Relaxed structures: ScCu2PS2

Films of ScCu2PS2 with (100) faces were cut to different thicknesses. Each has the bulk's composition, and bare surfaces. Indices refer to the conventional cell of the ordered crystal (I4/mmm). The in-plane lattice was held at the bulk's, and all atoms relaxed.

ScCu2PS2 (I4/mmm), relaxed in PBEsol (GPAW):
{"group": "I4/mmm", "cell": {"a": 3.679, "c": 15.843}, "sites": [["Cu", "4d", 0, 0.5, 0.25], ["P", "2a", 0, 0, 0], ["S", "4e", 0, 0, 0.337], ["Sc", "2b", 0, 0, 0.5]]}

The (100) surface of ScCu2PS2 (I4/mmm), 3.7 Å film, relaxed in PBEsol (GPAW):
12
Lattice="15.8429 0 0 0 3.679 0 0 0 14.8361" pbc="T T F"
P 7.921 1.84 5.457
S 2.324 1.84 6.645
S 13.519 1.84 6.645
Sc 7.921 0 7.134
Cu 3.208 0 7.338
Cu 12.635 0 7.338
Cu 4.714 1.84 7.498
Cu 11.129 1.84 7.498
Sc 0 1.84 7.702
S 5.598 0 8.191
S 10.245 0 8.191
P 0 0 9.379

The (100) surface of ScCu2PS2 (I4/mmm), 5.5 Å film, relaxed in PBEsol (GPAW):
18
Lattice="15.8429 0 0 0 3.679 0 0 0 16.6722" pbc="T T F"
S 2.207 1.84 5.649
S 13.636 1.84 5.649
Sc 0 1.84 6.608
P 7.921 1.84 6.82
Cu 2.389 0 6.918
Cu 13.454 0 6.918
P 0 0 8.336
S 4.36 0 8.336
Sc 7.921 0 8.336
S 11.483 0 8.336
Cu 3.205 1.84 8.336
Cu 12.638 1.84 8.336
Cu 2.389 0 9.754
Cu 13.454 0 9.754
P 7.921 1.84 9.852
Sc 0 1.84 10.064
S 2.207 1.84 11.023
S 13.636 1.84 11.023

The (100) surface of ScCu2PS2 (I4/mmm), 7.3 Å film, relaxed in PBEsol (GPAW):
24
Lattice="15.8429 0 0 0 3.679 0 0 0 18.5084" pbc="T T F"
S 2.215 1.84 6.117
P 7.921 1.84 6.074
S 13.628 1.84 6.117
Cu 3.034 0 6.96
Cu 12.809 0 6.96
Sc 0 1.84 7.205
Sc 7.921 0 7.85
S 5.149 0 8.042
S 10.694 0 8.042
Cu 3.919 1.84 8.346
Cu 11.924 1.84 8.346
P 0 0 8.896
P 7.921 1.84 9.613
Cu 4.003 0 10.163
Cu 11.84 0 10.163
S 2.772 1.84 10.467
S 13.071 1.84 10.467
Sc 0 1.84 10.658
Sc 7.921 0 11.303
Cu 4.887 1.84 11.548
Cu 10.956 1.84 11.548
P 0 0 12.434
S 5.706 0 12.392
S 10.137 0 12.392

The (100) surface of ScCu2PS2 (I4/mmm), 7.3 Å film, relaxed in PBE (CP2K):
24
Lattice="16.0249 0 0 0 3.7466 0 0 0 18.5084" pbc="T T F"
S 2.214 1.873 5.996
S 13.811 1.873 5.996
P 8.012 1.873 6.131
Cu 3.085 0 6.818
Cu 12.94 0 6.818
Sc 0 1.873 7.126
Sc 8.012 0 7.908
S 5.176 0 8.016
S 10.849 0 8.016
Cu 3.932 1.873 8.302
Cu 12.093 1.873 8.302
P 0 0 8.819
P 8.012 1.873 9.69
Cu 4.08 0 10.207
Cu 11.945 0 10.207
S 2.836 1.873 10.492
S 13.189 1.873 10.492
Sc 0 1.873 10.601
Sc 8.012 0 11.383
Cu 4.927 1.873 11.69
Cu 11.098 1.873 11.69
P 0 0 12.377
S 5.799 0 12.512
S 10.226 0 12.512
